Relaxed crystal structures

MgWO4 (P2/c), relaxed in r2SCAN0:
{"group": "P2/c", "cell": {"a": 4.66, "b": 5.645, "c": 4.892, "beta": 90.56}, "sites": [["Mg", "2e", 0, 0.172, 0.25], ["W", "2f", 0.5, 0.683, 0.25], ["O", "4g", 0.2437, 0.1232, 0.5998], ["O", "4g", 0.2847, 0.3928, 0.0629]]}

MgZnB2O5 (P-1), relaxed in HSE06:
{"group": "P-1", "cell": {"a": 3.14, "b": 6.191, "c": 9.267, "alpha": 104.79, "beta": 91.21, "gamma": 91.77}, "sites": [["Mg", "2i", 0.2291, 0.2103, 0.3562], ["Zn", "2i", 0.2649, 0.6333, 0.8989], ["B", "2i", 0.1679, 0.1211, 0.829], ["B", "2i", 0.1935, 0.6811, 0.3569], ["O", "2i", 0.0662, 0.8594, 0.2988], ["O", "2i", 0.2412, 0.3028, 0.9461], ["O", "2i", 0.2273, 0.4749, 0.2612], ["O", "2i", 0.2675, 0.7265, 0.5044], ["O", "2i", 0.2847, 0.9087, 0.815]]}

MgCrO4 (C2/m), relaxed in HSE06:
{"group": "C2/m", "cell": {"a": 9.925, "b": 9.144, "c": 6.739, "beta": 103.55}, "sites": [["Mg", "4g", 0, 0.1807, 0], ["Mg", "4i", 0.2042, 0, 0.3647], ["Cr", "4h", 0, 0.2558, 0.5], ["Cr", "4i", 0.2759, 0, 0.9108], ["O", "4i", 0.1439, 0, 0.0376], ["O", "4i", 0.2155, 0, 0.6694], ["O", "8j", 0.0441, 0.1567, 0.3182], ["O", "8j", 0.131, 0.3532, 0.6015], ["O", "8j", 0.1363, 0.3545, 0.0245]]}
